Relaxed structures from a DFT study of Gd on Ta's site in Ta2O5 (C2/c)

They can include metastable forms and reference structures, such as a clean host or a free molecule. Learned potentials proposed many of the starting structures, and made any amorphous part.

A periodic cell (GdO50Ta19, charge -2), relaxed in r2SCAN:
70
Lattice="6.4114 -7.3006 0.0282 -7.7548 -2.4335 5.341 -5.068 -7.3006 -5.3974" pbc="T T T"
Ta -0.809 -13.42 -4.123
O -5.688 -7.065 -4.056
Ta -3.628 -10.968 -3.956
Gd -3.735 -6.163 -3.999
O -1.759 -10.091 -3.405
O -1.852 -14.943 -3.345
O -4.268 -9.413 -2.868
O 2.008 -11.721 -2.805
O -7.165 -9.973 -2.581
O -0.786 -7.564 -2.559
O -0.749 -12.439 -2.532
O -3.258 -11.77 -2.048
O 3.146 -9.349 -1.973
O -3.267 -6.967 -1.841
Ta -7.85 -8.481 -1.455
O -6.095 -12.575 -1.422
Ta -1.444 -10.963 -1.445
Ta -1.474 -6.054 -1.425
Ta -4.356 -13.4 -1.297
O 0.306 -10.174 -1.294
Ta -4.292 -8.509 -1.256
O -6.068 -7.792 -1.328
Ta 2.095 -6.063 -1.268
O 0.328 -5.37 -1.32
Ta 2.087 -10.885 -1.237
O -8.82 -11.867 -0.777
O -2.439 -14.239 -0.688
O -2.449 -9.389 -0.684
O 3.927 -6.944 -0.695
O -2.466 -4.506 -0.68
O -5.029 -14.867 -0.485
O -4.947 -10.024 -0.156
O 1.455 -7.606 -0.178
O -4.96 -5.126 -0.157
O 1.448 -2.738 -0.162
O -7.818 -14.355 0.12
O -1.436 -11.882 0.143
O -7.813 -9.464 0.1
O -1.45 -2.184 0.112
O -1.41 -7.026 0.165
O -10.233 -10.242 0.536
O -3.958 -12.529 0.66
O -3.955 -7.665 0.705
O 2.406 -5.211 0.661
O -3.943 -2.754 0.725
Ta -8.524 -10.971 1.218
Ta -2.099 -8.543 1.232
Ta -8.532 -6.103 1.236
O -6.722 -11.689 1.283
O -6.743 -6.798 1.318
O -0.342 -4.34 1.343
Ta -2.134 -3.661 1.263
Ta -4.967 -10.987 1.42
O -0.335 -9.257 1.384
Ta 1.427 -8.491 1.445
Ta -4.968 -6.101 1.405
O -3.123 -10.073 1.996
O -9.45 -7.587 2.047
O -3.111 -5.226 1.978
O 0.78 -6.926 2.426
O -5.659 -9.462 2.496
O -5.61 -4.613 2.514
O -2.108 -7.584 2.81
O -8.502 -5.075 2.776
O -4.619 -6.968 3.35
O -4.623 -2.079 3.352
Ta -2.765 -10.908 3.95
Ta -2.748 -6.091 3.938
O -0.976 -10.219 4.072
Ta -5.612 -3.642 4.106

A periodic cell (GdO50Ta19), relaxed in r2SCAN:
70
Lattice="6.4114 -7.3006 0.0282 -7.7548 -2.4335 5.341 -5.068 -7.3006 -5.3974" pbc="T T T"
Ta -0.881 -13.409 -4.154
O -5.821 -7.161 -4.157
Ta -3.61 -10.932 -3.962
Gd -3.858 -6.405 -4.032
O -1.731 -10.078 -3.397
O -1.903 -14.935 -3.326
O 2.859 -11.738 -2.853
O -4.25 -9.383 -2.882
O -0.848 -7.445 -2.665
O -7.173 -9.955 -2.568
O -0.697 -12.482 -2.537
O -3.193 -11.787 -2.048
O 3.139 -9.313 -1.94
O -3.293 -6.979 -1.82
Ta -1.429 -10.95 -1.534
O 0.449 -10.342 -1.488
Ta -7.847 -8.445 -1.469
O -6.119 -12.585 -1.409
O 0.26 -5.362 -1.38
O -6.059 -7.785 -1.34
Ta -1.514 -6.131 -1.333
Ta 2.032 -6.047 -1.278
Ta -4.387 -13.391 -1.228
Ta -4.302 -8.545 -1.223
Ta 2.217 -10.856 -1.078
O -8.821 -11.869 -0.779
O -2.4 -9.403 -0.697
O 3.869 -6.94 -0.717
O -2.447 -14.238 -0.624
O -2.43 -4.548 -0.569
O -5.027 -14.828 -0.355
O 1.409 -7.588 -0.169
O -4.934 -5.184 -0.223
O 1.451 -2.749 -0.182
O -4.942 -10.041 -0.148
O -7.829 -14.359 0.135
O -7.783 -9.466 0.074
O -1.46 -2.229 0.131
O -1.366 -11.804 0.155
O -1.383 -7.063 0.22
O -10.223 -10.252 0.489
O -3.928 -12.458 0.628
O 2.378 -5.208 0.647
O -3.946 -7.693 0.714
O -3.956 -2.775 0.656
Ta -8.49 -10.945 1.15
Ta -8.49 -5.904 1.167
O -6.717 -11.725 1.31
Ta -2.111 -8.606 1.272
O -6.793 -6.798 1.313
Ta -2.068 -3.703 1.323
O -0.337 -9.301 1.375
Ta -4.983 -6.131 1.383
O -0.303 -4.37 1.406
Ta -4.989 -10.963 1.467
Ta 1.374 -8.432 1.484
O -3.134 -10.086 2.031
O -3.129 -5.239 1.985
O -9.905 -7.335 2.208
O -5.704 -9.44 2.474
O 0.719 -6.942 2.475
O -5.62 -4.618 2.45
O -2.106 -7.612 2.829
O -8.511 -5.038 2.791
O -4.648 -6.97 3.335
O -4.628 -2.088 3.328
Ta -2.767 -6.119 3.929
Ta -2.762 -10.883 4.02
Ta -5.6 -3.665 4.049
O -0.958 -10.213 4.101

A periodic cell (GdO120Ta47, charge -2), relaxed in r2SCAN:
168
Lattice="-12.8228 0 -0.0563 -3.7247 7.3006 -10.7666 -3.7247 -7.3006 -10.7666" pbc="T T T"
O -8.086 0.254 -20.19
O -10.671 -0.338 -19.514
O -13.15 0.259 -19.01
O -16.006 -0.267 -18.748
O -12.083 -2.093 -18.184
O -18.481 0.334 -18.035
Ta -10.238 -1.181 -17.615
Ta -16.68 1.249 -17.617
O -8.46 -0.498 -17.476
O -14.88 1.935 -17.494
Ta -6.679 -1.202 -17.393
Ta -13.114 1.233 -17.445
O -17.657 -2.098 -16.871
O -11.247 0.355 -16.871
O -17.669 2.808 -16.863
O -7.346 -2.717 -16.294
O -13.746 -0.271 -16.319
O -7.347 2.183 -16.283
O -10.245 -2.163 -16.048
O -16.635 0.277 -16.026
O -10.241 2.71 -16.028
O -12.743 -2.786 -15.512
O -12.742 2.083 -15.5
O -6.342 -0.361 -15.428
Ta -10.898 -3.661 -14.921
O -15.534 -1.942 -14.853
Ta -17.306 -1.223 -14.936
Ta -10.898 1.194 -14.933
Ta -17.32 3.653 -14.929
O -9.122 -4.373 -14.829
O -9.117 0.495 -14.831
O -15.547 2.936 -14.841
Ta -13.764 3.629 -14.768
Ta -7.345 -3.667 -14.716
Ta -13.755 -1.247 -14.743
Ta -7.345 1.205 -14.729
O -11.913 -0.336 -14.201
O -11.904 4.502 -14.197
O -5.515 -2.775 -14.142
O -5.503 2.097 -14.137
O -14.382 -4.498 -13.774
O -14.403 5.123 -13.662
O -8.026 -2.159 -13.614
O -14.438 0.278 -13.648
O -8.012 2.707 -13.606
O -17.326 -5.119 -13.379
O -10.887 -2.697 -13.357
O -17.316 -0.266 -13.361
O -10.889 2.147 -13.355
O -17.316 4.63 -13.362
O -7.016 -4.513 -12.778
O -13.38 -2.039 -12.845
O -7.006 0.354 -12.773
O -13.405 2.767 -12.822
O -7.007 5.234 -12.771
Ta -11.594 -6.055 -12.228
O -9.823 -5.337 -12.16
Ta -5.158 -3.621 -12.19
O -16.246 -2.839 -12.209
Ta -11.603 -1.208 -12.236
O -9.806 -0.482 -12.156
Ta -5.162 1.235 -12.2
O -16.21 1.944 -12.158
Ta -11.554 3.648 -12.242
Ta -5.156 6.135 -12.181
Ta -14.503 -3.673 -12.094
Ta -14.429 1.238 -12.079
O -9.784 4.374 -12.146
Ta -14.405 6.092 -12.075
Ta -8.054 -6.048 -12.048
Ta -8.043 -1.187 -12.048
Ta -8.009 3.683 -12.042
O -12.59 -4.513 -11.492
O -6.194 -2.086 -11.458
O -12.596 0.359 -11.493
O -6.18 2.781 -11.463
O -12.549 5.176 -11.547
O -15.177 -5.142 -11.292
O -15.097 -0.261 -10.951
O -15.105 4.548 -10.998
O -8.71 -2.678 -10.924
O -8.689 2.169 -10.932
O -8.716 7.037 -10.939
O -11.543 -7.03 -10.669
O -11.583 -2.143 -10.663
O -11.565 2.694 -10.662
O -5.177 5.118 -10.65
O -5.159 -4.604 -10.625
O -5.172 0.277 -10.627
O -13.972 6.786 -10.24
O -7.757 -5.191 -10.129
O -14.114 -2.79 -10.143
O -7.68 -0.338 -10.099
O -14.085 2.092 -10.124
O -7.678 4.525 -10.097
Ta -12.258 6.071 -9.552
Ta -5.9 -6.106 -9.519
O -10.489 -4.352 -9.453
Ta -12.278 -3.672 -9.539
Ta -5.846 -1.236 -9.522
O -10.471 0.491 -9.452
Ta -12.248 1.2 -9.549
Ta -5.838 3.636 -9.518
O -10.472 5.327 -9.474
Gd -15.222 -6.16 -9.425
Ta -8.721 -3.652 -9.354
O -4.066 -1.923 -9.43
Ta -15.104 -1.24 -9.388
Ta -8.699 1.205 -9.363
O -4.058 2.938 -9.412
Ta -15.101 3.647 -9.399
Ta -8.724 6.069 -9.366
O -6.863 -2.77 -8.781
O -13.271 -0.335 -8.812
O -6.852 2.091 -8.783
O -13.253 4.5 -8.809
O -13.183 -5.156 -8.721
O -9.363 2.712 -8.261
O -3.068 -4.417 -8.207
O -9.376 -2.139 -8.24
O -2.955 0.277 -8.218
O -2.92 5.169 -8.23
O -12.245 -2.656 -7.989
O -5.842 -0.263 -7.954
O -12.249 2.159 -7.973
O -5.833 4.616 -7.959
O -5.854 -5.122 -7.93
O -8.376 -4.516 -7.42
O -14.755 -2.043 -7.428
O -8.347 0.357 -7.418
O -14.762 2.785 -7.439
Ta -12.915 -1.19 -6.857
Ta -12.92 3.67 -6.863
Ta -6.504 -3.634 -6.839
O -11.142 -0.468 -6.754
Ta -6.507 1.237 -6.834
O -11.146 4.377 -6.771
O -4.765 -2.874 -6.682
Ta -9.367 -1.184 -6.662
O -4.731 1.946 -6.744
Ta -9.368 3.67 -6.682
Ta -2.975 -3.591 -6.637
Ta -2.954 1.239 -6.649
O -7.537 -2.079 -6.099
O -13.935 0.363 -6.117
O -7.52 2.785 -6.108
O -10.043 -2.702 -5.569
O -10.024 2.139 -5.61
O -3.618 -0.261 -5.529
O -12.917 -2.147 -5.282
O -6.504 0.27 -5.269
O -12.915 2.703 -5.293
O -9.017 -0.337 -4.73
O -2.608 2.092 -4.699
O -2.601 -2.747 -4.643
Ta -13.589 1.204 -4.174
Ta -7.192 -1.236 -4.15
O -11.813 0.506 -4.067
O -5.407 -1.929 -4.043
Ta -10.041 1.242 -3.994
Ta -3.636 -1.218 -3.949
O -1.784 -0.327 -3.364
O -8.181 2.088 -3.43
O -4.314 0.29 -2.858
O -7.192 -0.265 -2.586
O -9.695 0.358 -2.07
O -12.463 -0.496 -1.365
O -2.503 0.357 -0.72

A periodic cell (GdO120Ta47), relaxed in r2SCAN:
168
Lattice="-12.8228 0 -0.0563 -3.7247 7.3006 -10.7666 -3.7247 -7.3006 -10.7666" pbc="T T T"
O -8.22 0.165 -20.246
Gd -19.075 0.896 -20.207
O -10.734 -0.347 -19.495
O -13.192 0.242 -19.002
O -16.079 -0.132 -18.837
O -12.102 -2.105 -18.174
O -18.515 0.332 -17.985
Ta -10.255 -1.195 -17.605
O -8.472 -0.516 -17.468
Ta -16.71 1.184 -17.507
O -14.919 1.92 -17.518
Ta -6.7 -1.237 -17.35
Ta -13.149 1.212 -17.443
O -11.263 0.349 -16.867
O -17.664 -2.101 -16.841
O -17.61 2.793 -16.751
O -7.365 -2.742 -16.271
O -13.765 -0.27 -16.299
O -7.29 2.14 -16.342
O -10.264 -2.167 -16.031
O -16.612 0.237 -15.961
O -10.217 2.72 -16.045
O -12.763 -2.788 -15.495
O -12.725 2.078 -15.512
O -6.338 -0.379 -15.394
Ta -10.886 1.207 -14.957
Ta -10.925 -3.658 -14.91
Ta -17.344 -1.288 -14.878
Ta -17.229 3.634 -14.871
O -9.155 -4.391 -14.811
O -15.554 -1.972 -14.823
O -9.106 0.507 -14.85
O -15.493 2.907 -14.796
Ta -13.704 3.634 -14.774
Ta -7.388 -3.692 -14.684
Ta -13.793 -1.263 -14.725
Ta -7.334 1.21 -14.732
O -11.911 -0.331 -14.188
O -11.894 4.502 -14.201
O -5.539 -2.811 -14.111
O -5.49 2.108 -14.123
O -14.409 -4.543 -13.71
O -14.408 5.126 -13.7
O -8.038 -2.168 -13.597
O -14.444 0.276 -13.633
O -7.998 2.717 -13.636
O -10.887 2.148 -13.37
O -17.346 -5.14 -13.339
O -10.901 -2.701 -13.333
O -17.331 -0.289 -13.331
O -17.306 4.657 -13.342
O -7.049 -4.53 -12.757
O -13.383 -2.043 -12.832
O -7.019 0.354 -12.778
O -13.393 2.775 -12.818
O -7.005 5.227 -12.794
Ta -11.616 -1.146 -12.311
Ta -11.625 -6.057 -12.224
O -9.86 -5.324 -12.156
Ta -5.19 -3.644 -12.155
O -16.281 -2.857 -12.192
O -9.815 -0.474 -12.171
Ta -5.171 1.228 -12.188
O -16.226 1.955 -12.164
Ta -11.541 3.64 -12.235
O -9.775 4.373 -12.156
Ta -5.162 6.154 -12.164
Ta -14.44 1.264 -12.08
Ta -14.413 6.064 -12.103
Ta -8.107 -6.055 -12.033
Ta -14.544 -3.687 -12.045
Ta -8.051 -1.185 -12.034
Ta -8.005 3.672 -12.049
O -12.607 0.368 -11.492
O -6.189 2.773 -11.456
O -12.548 5.171 -11.544
O -12.61 -4.517 -11.417
O -6.215 -2.096 -11.445
O -15.191 -5.102 -11.133
O -15.11 4.541 -11.004
O -8.743 -2.676 -10.907
O -15.123 -0.219 -10.937
O -8.695 2.161 -10.944
O -8.75 7.025 -10.934
O -11.539 -7.044 -10.678
O -11.553 2.695 -10.655
O -5.2 5.105 -10.66
O -5.183 -4.619 -10.586
O -11.554 -2.058 -10.639
O -5.179 0.272 -10.612
O -13.974 6.777 -10.27
O -14.108 -2.705 -10.165
O -7.809 -5.203 -10.13
O -7.688 -0.343 -10.094
O -14.083 2.113 -10.115
O -7.693 4.519 -10.105
Ta -12.257 -3.467 -9.623
Ta -12.258 6.064 -9.569
Ta -5.992 -6.119 -9.527
Ta -5.852 -1.238 -9.512
Ta -12.252 1.213 -9.536
Ta -5.842 3.629 -9.514
O -10.562 -4.346 -9.427
O -4.064 -1.929 -9.415
Ta -15.128 -1.175 -9.37
O -10.478 0.494 -9.445
Ta -8.709 1.21 -9.365
O -4.057 2.954 -9.394
Ta -15.101 3.659 -9.389
O -10.495 5.306 -9.448
Ta -8.74 6.044 -9.361
Ta -8.772 -3.647 -9.34
O -6.876 -2.792 -8.79
O -13.274 -0.315 -8.789
O -6.858 2.087 -8.779
O -13.257 4.523 -8.786
O -13.656 -4.903 -8.55
O -15.036 -4.449 -8.282
O -9.373 2.708 -8.256
O -9.387 -2.142 -8.235
O -2.973 0.316 -8.21
O -2.914 5.214 -8.238
O -12.265 -2.629 -7.975
O -12.252 2.168 -7.957
O -5.852 4.617 -7.96
O -5.831 -5.167 -7.933
O -5.85 -0.278 -7.939
O -8.355 -4.537 -7.424
O -14.767 -1.994 -7.389
O -8.349 0.356 -7.416
O -14.773 2.804 -7.424
Ta -6.505 -3.655 -6.872
O -4.638 -3.05 -6.855
Ta -12.91 -1.159 -6.82
Ta -6.518 1.241 -6.832
Ta -12.924 3.671 -6.844
O -11.155 4.39 -6.754
Ta -9.354 -1.178 -6.652
O -11.128 -0.467 -6.733
O -4.742 1.953 -6.726
Ta -9.383 3.662 -6.675
Ta -2.966 1.265 -6.625
Ta -2.85 -3.54 -6.488
O -7.5 -2.091 -6.117
O -13.936 0.379 -6.102
O -7.537 2.777 -6.094
O -10.019 -2.72 -5.587
O -10.047 2.138 -5.592
O -3.611 -0.27 -5.528
O -12.916 -2.153 -5.261
O -6.506 0.274 -5.265
O -12.925 2.714 -5.264
O -2.6 -2.77 -4.711
O -9.012 -0.348 -4.728
O -2.627 2.085 -4.676
Ta -13.596 1.217 -4.156
O -5.393 -1.942 -4.081
Ta -7.179 -1.223 -4.148
O -11.829 0.495 -4.054
Ta -10.058 1.234 -3.985
Ta -3.656 -1.167 -3.915
O -1.796 -0.331 -3.36
O -8.207 2.09 -3.41
O -4.367 0.301 -2.878
O -7.187 -0.264 -2.583
O -9.698 0.347 -2.063
O -12.46 -0.481 -1.323
O -2.559 0.353 -0.74

A periodic cell (GdO50Ta19), relaxed in HSE06:
70
Lattice="6.4114 -7.3006 0.0282 -7.7548 -2.4335 5.341 -5.068 -7.3006 -5.3974" pbc="T T T"
Ta -0.894 -13.403 -4.157
O -5.831 -7.136 -4.155
Ta -3.605 -10.925 -3.955
Gd -3.855 -6.412 -4.029
O -1.726 -10.068 -3.391
O -1.905 -14.929 -3.317
O -4.235 -9.386 -2.866
O 2.88 -11.755 -2.831
O -0.871 -7.436 -2.687
O -0.707 -12.467 -2.555
O -7.191 -9.947 -2.591
O -3.184 -11.781 -2.057
O 3.142 -9.323 -1.949
O -3.292 -6.994 -1.809
Ta -1.428 -10.949 -1.544
O 0.459 -10.365 -1.479
Ta -7.849 -8.45 -1.472
O -6.124 -12.607 -1.41
O 0.262 -5.4 -1.379
O -6.06 -7.817 -1.344
Ta -1.521 -6.135 -1.336
Ta 2.038 -6.053 -1.276
Ta -4.39 -13.395 -1.218
Ta -4.299 -8.552 -1.214
Ta 2.222 -10.857 -1.071
O -8.82 -11.878 -0.775
O -2.4 -9.411 -0.689
O 3.869 -6.952 -0.713
O -2.444 -14.245 -0.618
O -2.424 -4.554 -0.558
O -5.018 -14.816 -0.35
O -4.916 -5.179 -0.206
O 1.463 -2.744 -0.163
O -4.931 -10.035 -0.127
O 1.423 -7.581 -0.145
O -7.847 -14.365 0.113
O -1.375 -11.806 0.139
O -7.8 -9.47 0.056
O -1.473 -2.231 0.113
O -1.396 -7.066 0.204
O -10.217 -10.262 0.472
O -3.929 -12.453 0.624
O 2.371 -5.199 0.639
O -3.958 -2.772 0.641
O -3.947 -7.69 0.708
Ta -8.493 -10.938 1.147
Ta -8.487 -5.892 1.156
O -6.715 -11.693 1.308
Ta -2.118 -8.602 1.269
O -6.786 -6.766 1.307
Ta -2.068 -3.701 1.318
O -0.342 -9.271 1.377
Ta -4.976 -6.126 1.384
O -0.302 -4.338 1.411
Ta -4.986 -10.96 1.472
Ta 1.372 -8.42 1.496
O -3.131 -10.078 2.036
O -3.124 -5.231 1.989
O -9.917 -7.322 2.227
O -5.691 -9.453 2.495
O 0.728 -6.944 2.491
O -5.604 -4.628 2.462
O -2.119 -7.606 2.812
O -8.52 -5.029 2.769
O -4.653 -6.979 3.326
O -4.633 -2.095 3.324
Ta -2.772 -6.123 3.925
Ta -2.767 -10.89 4.014
Ta -5.595 -3.675 4.048
O -0.958 -10.246 4.106

A periodic cell (GdO50Ta19, charge -2), relaxed in HSE06:
70
Lattice="6.4114 -7.3006 0.0282 -7.7548 -2.4335 5.341 -5.068 -7.3006 -5.3974" pbc="T T T"
Ta -0.828 -13.412 -4.128
O -5.706 -7.038 -4.058
Ta -3.627 -10.961 -3.952
Gd -3.734 -6.161 -3.995
O -1.76 -10.081 -3.4
O -1.853 -14.939 -3.338
O 2.018 -11.721 -2.778
O -4.255 -9.417 -2.849
O -0.765 -12.429 -2.55
O -7.178 -9.967 -2.6
O -0.8 -7.557 -2.583
O -3.257 -11.77 -2.057
O 3.147 -9.354 -1.978
O -3.263 -6.98 -1.836
Ta -1.446 -10.968 -1.451
Ta -7.852 -8.489 -1.459
O -6.098 -12.606 -1.422
Ta -1.474 -6.062 -1.426
Ta -4.351 -13.402 -1.293
O 0.304 -10.201 -1.29
O -6.067 -7.826 -1.329
Ta 2.099 -6.069 -1.264
O 0.329 -5.404 -1.321
Ta 2.087 -10.883 -1.223
Ta -4.288 -8.515 -1.246
O -8.819 -11.875 -0.77
O -2.435 -14.25 -0.681
O -2.449 -9.395 -0.676
O 3.926 -6.953 -0.69
O -2.464 -4.515 -0.674
O -5.014 -14.858 -0.481
O 1.467 -7.599 -0.158
O -4.931 -10.018 -0.135
O -4.948 -5.121 -0.138
O 1.46 -2.732 -0.145
O -7.834 -14.361 0.1
O -1.451 -11.887 0.122
O -7.826 -9.474 0.08
O -1.464 -2.189 0.092
O -1.422 -7.032 0.151
O -10.222 -10.249 0.52
O -3.959 -12.525 0.657
O -3.955 -7.658 0.7
O 2.394 -5.199 0.651
O -3.941 -2.745 0.723
Ta -8.52 -10.974 1.213
Ta -2.102 -8.537 1.229
Ta -8.532 -6.094 1.231
O -6.715 -11.66 1.286
O -6.741 -6.766 1.316
O -0.344 -4.305 1.344
Ta -2.139 -3.655 1.258
Ta -4.961 -10.982 1.426
O -0.336 -9.223 1.384
Ta -4.964 -6.095 1.409
Ta 1.43 -8.486 1.451
O -3.12 -10.064 2.002
O -3.109 -5.218 1.983
O -9.436 -7.572 2.057
O 0.793 -6.933 2.442
O -5.646 -9.47 2.515
O -5.597 -4.624 2.525
O -2.121 -7.575 2.794
O -8.514 -5.066 2.757
O -4.622 -6.977 3.342
O -4.624 -2.087 3.348
Ta -2.768 -10.914 3.943
Ta -2.755 -6.096 3.934
O -0.975 -10.254 4.071
Ta -5.607 -3.655 4.1

A periodic cell (GdO50Ta19, charge -1, net moment 1 μB), relaxed in HSE06:
70
Lattice="6.4114 -7.3006 0.0282 -7.7548 -2.4335 5.341 -5.068 -7.3006 -5.3974" pbc="T T T"
Ta -0.841 -13.411 -4.12
O -5.719 -7.04 -4.057
Ta -3.614 -10.909 -3.996
Gd -3.744 -6.23 -3.903
O -1.759 -10.075 -3.4
O -1.861 -14.934 -3.331
O -4.244 -9.389 -2.856
O 2.016 -11.716 -2.8
O -7.191 -9.979 -2.582
O -0.811 -7.555 -2.584
O -0.786 -12.415 -2.548
O -3.267 -11.735 -2.056
O 3.157 -9.357 -1.977
O -3.268 -6.982 -1.802
Ta -7.841 -8.506 -1.474
Ta -4.246 -13.268 -1.383
O -6.058 -12.71 -1.36
Ta -1.39 -10.926 -1.442
Ta -1.453 -6.071 -1.412
O 0.339 -10.184 -1.267
O -6.074 -7.819 -1.328
Ta 2.101 -6.07 -1.265
O 0.334 -5.391 -1.314
Ta 2.125 -10.904 -1.232
Ta -4.291 -8.531 -1.223
O -8.814 -11.875 -0.774
O -2.568 -14.296 -0.682
O -2.443 -9.396 -0.673
O 3.92 -6.948 -0.682
O -2.454 -4.513 -0.665
O -5.004 -14.882 -0.49
O 1.464 -7.586 -0.152
O 1.444 -2.723 -0.186
O -4.936 -10.035 -0.14
O -4.939 -5.129 -0.15
O -7.816 -14.373 0.106
O -1.468 -11.919 0.084
O -7.829 -9.462 0.081
O -1.462 -2.188 0.1
O -1.417 -7.031 0.166
O -10.228 -10.239 0.503
O -3.963 -12.527 0.654
O -3.958 -7.667 0.711
O 2.397 -5.176 0.658
O -3.938 -2.743 0.723
Ta -8.52 -10.963 1.201
Ta -2.107 -8.538 1.243
O -6.722 -11.656 1.29
O -6.755 -6.758 1.295
Ta -8.558 -6.092 1.254
Ta -2.128 -3.669 1.258
Ta -4.963 -10.99 1.436
O -0.334 -9.223 1.384
Ta 1.434 -8.506 1.436
Ta -4.975 -6.098 1.399
O -0.329 -4.292 1.378
O -3.123 -10.068 2.006
O -3.094 -5.221 1.983
O -9.45 -7.576 2.072
O 0.799 -6.917 2.45
O -5.649 -9.469 2.516
O -5.59 -4.618 2.51
O -2.113 -7.588 2.812
O -8.51 -5.064 2.764
O -4.615 -6.97 3.347
O -4.639 -2.075 3.337
Ta -2.778 -6.117 3.938
Ta -2.771 -10.903 3.955
O -0.976 -10.244 4.065
Ta -5.608 -3.632 4.074

A periodic cell (GdO50Ta19), relaxed in DD-RSH-CAM:
70
Lattice="6.4114 -7.3006 0.0282 -7.7548 -2.4335 5.341 -5.068 -7.3006 -5.3974" pbc="T T T"
Ta -0.901 -13.403 -4.164
O -5.834 -7.11 -4.156
Gd -3.847 -6.41 -4.025
Ta -3.603 -10.92 -3.949
O -1.726 -10.057 -3.384
O -1.906 -14.925 -3.311
O 2.896 -11.759 -2.814
O -4.223 -9.394 -2.849
O -0.892 -7.426 -2.708
O -0.729 -12.455 -2.576
O -7.206 -9.94 -2.609
O -3.18 -11.78 -2.063
O 3.143 -9.331 -1.955
O -3.293 -7.003 -1.805
Ta -1.425 -10.949 -1.55
O 0.465 -10.396 -1.475
Ta -7.851 -8.456 -1.478
O -6.126 -12.637 -1.411
O 0.262 -5.437 -1.377
O -6.062 -7.849 -1.343
Ta -1.526 -6.142 -1.34
Ta 2.04 -6.061 -1.269
Ta -4.388 -13.395 -1.215
Ta -4.298 -8.558 -1.206
Ta 2.227 -10.863 -1.067
O -8.821 -11.888 -0.768
O -2.403 -9.418 -0.681
O 3.866 -6.962 -0.708
O -2.44 -14.251 -0.613
O -2.423 -4.562 -0.551
O -5.003 -14.805 -0.338
O -4.9 -5.169 -0.187
O -4.918 -10.025 -0.107
O 1.436 -7.571 -0.123
O 1.477 -2.738 -0.146
O -7.814 -9.48 0.038
O -7.867 -14.376 0.093
O -1.389 -11.811 0.122
O -1.485 -2.234 0.097
O -1.41 -7.075 0.187
O -10.212 -10.264 0.459
O -3.929 -12.449 0.62
O 2.369 -5.19 0.632
O -3.956 -2.767 0.63
O -3.947 -7.682 0.702
Ta -8.496 -10.935 1.139
Ta -8.488 -5.885 1.146
O -6.715 -11.658 1.31
Ta -2.123 -8.596 1.265
O -6.781 -6.73 1.304
Ta -2.068 -3.695 1.31
O -0.346 -9.238 1.38
Ta -4.969 -6.121 1.392
O -0.302 -4.307 1.413
Ta -4.982 -10.955 1.479
Ta 1.374 -8.419 1.505
O -3.132 -10.069 2.043
O -3.121 -5.221 1.996
O -9.912 -7.316 2.242
O -5.678 -9.462 2.512
O 0.743 -6.952 2.508
O -5.589 -4.638 2.478
O -8.534 -5.02 2.75
O -2.134 -7.596 2.796
O -4.655 -6.989 3.318
O -4.635 -2.103 3.318
Ta -2.777 -6.126 3.919
Ta -2.771 -10.895 4.005
Ta -5.594 -3.682 4.052
O -7.371 -2.978 4.075

A periodic cell (GdO50Ta19, charge -2), relaxed in DD-RSH-CAM:
70
Lattice="6.4114 -7.3006 0.0282 -7.7548 -2.4335 5.341 -5.068 -7.3006 -5.3974" pbc="T T T"
Ta -0.836 -13.41 -4.134
O -5.716 -7.014 -4.061
Gd -3.731 -6.167 -3.991
Ta -3.626 -10.952 -3.947
O -1.759 -10.071 -3.396
O -1.854 -14.933 -3.33
O 2.034 -11.732 -2.757
O -4.242 -9.421 -2.832
O -0.781 -12.416 -2.57
O -7.193 -9.959 -2.617
O -0.821 -7.546 -2.607
O -3.256 -11.772 -2.068
O 3.149 -9.359 -1.983
O -3.262 -6.991 -1.834
Ta -1.45 -10.968 -1.46
Ta -7.854 -8.493 -1.463
O -6.101 -12.632 -1.423
Ta -1.48 -6.066 -1.431
Ta -4.351 -13.405 -1.285
O 0.305 -10.228 -1.289
O -6.067 -7.857 -1.33
Ta 2.101 -6.075 -1.26
O 0.328 -5.439 -1.322
Ta 2.091 -10.887 -1.218
Ta -4.284 -8.521 -1.237
O -8.817 -11.888 -0.767
O -2.432 -14.259 -0.673
O -2.449 -9.401 -0.668
O 3.921 -6.959 -0.686
O -2.462 -4.524 -0.665
O -5.001 -14.85 -0.468
O -4.915 -10.011 -0.114
O 1.482 -7.591 -0.137
O -4.934 -5.11 -0.12
O 1.473 -2.724 -0.13
O -7.851 -14.371 0.081
O -1.467 -11.895 0.101
O -7.837 -9.485 0.061
O -1.432 -7.04 0.136
O -1.479 -2.194 0.076
O -10.217 -10.249 0.508
O 2.392 -5.19 0.644
O -3.96 -12.519 0.652
O -3.953 -7.651 0.694
O -3.941 -2.738 0.717
Ta -8.525 -10.971 1.203
Ta -2.103 -8.531 1.224
Ta -8.533 -6.089 1.226
O -6.713 -11.632 1.288
O -6.74 -6.733 1.314
O -0.343 -4.274 1.346
Ta -2.141 -3.651 1.252
Ta -4.956 -10.98 1.436
O -0.336 -9.193 1.383
Ta -4.958 -6.093 1.413
Ta 1.434 -8.48 1.462
O -3.12 -10.054 2.011
O -3.109 -5.209 1.987
O -9.429 -7.557 2.067
O -5.634 -9.481 2.531
O 0.807 -6.939 2.46
O -5.58 -4.634 2.542
O -8.527 -5.05 2.739
O -2.132 -7.567 2.777
O -4.624 -6.985 3.335
O -4.625 -2.095 3.342
Ta -2.771 -10.915 3.939
Ta -2.757 -6.101 3.926
O -0.973 -10.282 4.072
Ta -5.604 -3.66 4.108
